Relaxed structures: In0.125Al0.875P0.6875Sb0.3125/Ge on AlAs0.875Sb0.125(110)

Each layer is strained to the substrate's lattice, and an alloy is one quasirandom cell.

Bulk In0.125Al0.875P0.6875Sb0.3125, strained in its (110) plane (14 Al, 2 In, 11 P and 5 Sb atoms), relaxed in r2SCAN+rVV10:
32
Lattice="8.1006 0 0 0 11.456 0 0 0 8.0971" pbc="T T T"
Al 4.172 5.697 0.876
In 0.145 0.171 0.993
Al 3.921 0.21 1.011
P 6.017 4.148 0.988
Sb 2.03 4.175 1.013
Al 7.919 5.568 1.042
P 2.167 10.072 0.976
Sb 5.982 10.116 1.07
Al 2.068 8.833 3.042
P 4.032 1.447 3.08
Al 6.027 2.834 3.066
Sb 4.056 7.134 3.083
Sb 0.022 7.167 3.098
P 8.099 1.532 3.171
Al 2.051 2.756 3.207
Al 6.073 8.744 3.258
P 6.064 10.265 5.021
Al 0.009 0.058 5.065
Al 4.046 0.071 5.051
P 2.065 4.176 5.075
P 6.033 4.191 5.079
Al 0.024 5.416 5.052
P 2.053 10.145 5.082
Al 4.02 5.553 5.172
P 8.094 1.519 6.937
Al 2.034 2.735 6.926
In 5.952 8.583 6.902
P 4.044 1.439 7.035
Sb 0.109 7.073 7.05
P 3.947 7.051 7.021
Al 6.054 2.809 7.051
Al 2.183 8.696 7.062

Bulk Ge, strained in its (110) plane (Ge), relaxed in r2SCAN+rVV10:
{"group": "Imma", "cell": {"a": 3.976, "b": 4.05, "c": 5.728}, "sites": [["Ge", "4e", 0, 0.25, 0.1239]]}

A superlattice of the two layers (28 Al, 64 Ge, 4 In, 22 P and 10 Sb atoms), relaxed in r2SCAN:
128
Lattice="8.1006 0 0 0 11.456 0 0 0 32.0999" pbc="T T T"
Al 7.919 5.649 0.924
Sb 2.017 4.211 1.037
Al 4.224 5.644 0.956
Sb 6.006 10.002 1.021
In 0.141 0.137 1.064
Al 3.902 0.085 1.1
P 6.075 4.141 1.086
P 2.111 9.982 1.105
P 4.04 1.367 3.13
Al 6.049 2.75 3.121
Sb 0.019 7.069 3.114
Al 2.053 8.727 3.134
Al 2.043 2.676 3.205
Sb 4.053 7.052 3.174
Al 6.077 8.653 3.249
P 8.099 1.45 3.257
P 6.064 10.185 5.015
P 2.068 4.082 5.095
P 6.031 4.104 5.123
Al 0.023 5.318 5.07
P 2.056 10.07 5.136
Al 0.011 11.43 5.129
Al 4.047 11.453 5.098
Al 4.02 5.462 5.238
In 5.953 8.502 6.906
P 8.093 1.429 7
Al 2.032 2.647 6.959
P 4.048 1.357 7.078
Al 6.058 2.723 7.083
Sb 0.109 6.988 7.062
P 3.951 6.967 7.077
Al 2.186 8.606 7.086
Al 4.175 5.615 9.025
In 0.141 0.069 9.144
Al 3.925 0.114 9.133
Sb 2.03 4.096 9.144
P 6.022 4.072 9.096
P 2.168 9.982 9.074
Al 7.92 5.493 9.164
Sb 5.979 10.007 9.2
Al 6.03 2.743 11.143
Al 2.07 8.74 11.114
P 4.034 1.367 11.183
Sb 4.053 7.036 11.242
Sb 0.024 7.076 11.239
P 8.098 1.452 11.309
Al 2.051 2.668 11.338
Al 6.07 8.651 11.407
P 6.036 4.072 13.137
P 2.053 10.078 13.101
Al 4.047 11.448 13.145
P 2.058 4.051 13.24
Al 0.015 5.29 13.176
P 6.064 10.181 13.163
Al 0.013 11.429 13.193
Al 4.026 5.429 13.317
Al 2.17 8.601 15.017
P 0.003 1.37 15.147
P 4.048 1.375 15.137
Al 6.074 2.721 15.114
Sb 0.076 7.015 15.122
P 3.953 6.993 15.117
Al 2.024 2.712 15.188
In 5.935 8.601 15.158
Ge 2.059 10.061 17.043
Ge 0.026 0.044 17.134
Ge 2.034 4.262 17.138
Ge 6.052 4.289 17.075
Ge 4.03 0.097 17.171
Ge 4.024 5.747 17.154
Ge 6.052 10.158 17.206
Ge 0.004 5.642 17.321
Ge 0.008 1.538 19.111
Ge 6.063 2.951 19.135
Ge 4.047 7.264 19.104
Ge 2.024 8.69 19.103
Ge 4.041 1.543 19.161
Ge 2.034 2.953 19.186
Ge 0 7.255 19.165
Ge 6.074 8.687 19.16
Ge 4.051 0.06 21.124
Ge 8.096 0.078 21.1
Ge 2.021 4.409 21.147
Ge 6.079 4.395 21.133
Ge 4.052 5.818 21.104
Ge 2.019 10.106 21.125
Ge 8.098 5.829 21.159
Ge 6.079 10.104 21.153
Ge 0.001 1.532 23.092
Ge 4.048 1.525 23.11
Ge 2.027 2.951 23.114
Ge 6.073 2.951 23.13
Ge 4.051 7.256 23.104
Ge 8.098 7.258 23.146
Ge 2.023 8.677 23.138
Ge 6.075 8.675 23.137
Ge 4.051 0.096 25.116
Ge 8.099 0.095 25.088
Ge 2.027 4.384 25.1
Ge 6.073 4.385 25.141
Ge 0.002 5.805 25.118
Ge 4.047 5.811 25.095
Ge 2.025 10.131 25.138
Ge 6.075 10.135 25.102
Ge 0.003 1.521 27.091
Ge 4.048 1.524 27.121
Ge 2.026 2.946 27.082
Ge 4.051 7.276 27.069
Ge 8.099 7.263 27.088
Ge 2.021 8.687 27.146
Ge 6.078 8.685 27.072
Ge 6.076 2.948 27.156
Ge 2.035 4.439 29.02
Ge 4.058 0.082 29.12
Ge 8.092 0.077 29.082
Ge 6.067 4.436 29.143
Ge 0.013 5.846 29.079
Ge 4.041 5.854 29.055
Ge 6.072 10.123 29.052
Ge 2.028 10.114 29.182
Ge 2.047 2.889 30.888
Ge 6.073 8.577 30.936
Ge 0.009 1.567 31.018
Ge 4.024 1.473 31.142
Ge 6.044 2.92 31.111
Ge 4.074 7.174 31.115
Ge 8.09 7.198 31.119
Ge 2.046 8.627 31.193
